Relaxed surfaces of Sc2ZnN (P63/mmc)

Miller indices refer to the conventional cell with roughly a = 3.3 Å, c = 13.8 Å. A slab's termination, or an adsorbate's site, needn't be the most stable one. Unless it was free, the lattice is the bulk crystal's, which may come from another functional.

A (0001) slab with NSc2 beyond the crystal's formula (3 N, 6 Sc and 2 Zn atoms), relaxed in r2SCAN:
11
Lattice="3.2098 0 0 -1.6049 2.7797 0 0 0 31.526" pbc="T T F"
Sc 1.605 0.927 7.434
N 0 0 8.664
Sc 0 1.853 9.899
Zn 1.605 0.927 12.222
Sc 0 1.853 14.52
N 0 0 15.763
Sc 1.605 0.927 17.006
Zn 0 1.853 19.304
Sc 1.605 0.927 21.627
N 0 0 22.862
Sc 0 1.853 24.092

A (0001) slab (4 N, 8 Sc and 4 Zn atoms), relaxed in r2SCAN:
16
Lattice="3.2098 0 0 0 5.5595 0 0 0 29.0341" pbc="T T F"
Zn 1.605 4.322 7.722
Sc 1.605 0.961 9.75
Sc 0 3.756 9.844
N 0 0.074 10.952
N 1.605 2.795 10.972
Sc 0 1.893 12.236
Sc 1.605 4.688 12.235
Zn 1.605 0.97 14.519
Zn 0 3.75 14.515
Sc 0 1.908 16.799
Sc 1.605 4.673 16.798
N 0 0.015 18.062
N 1.605 2.854 18.082
Sc 1.605 0.976 19.19
Sc 0 3.741 19.284
Zn 0 1.542 21.312
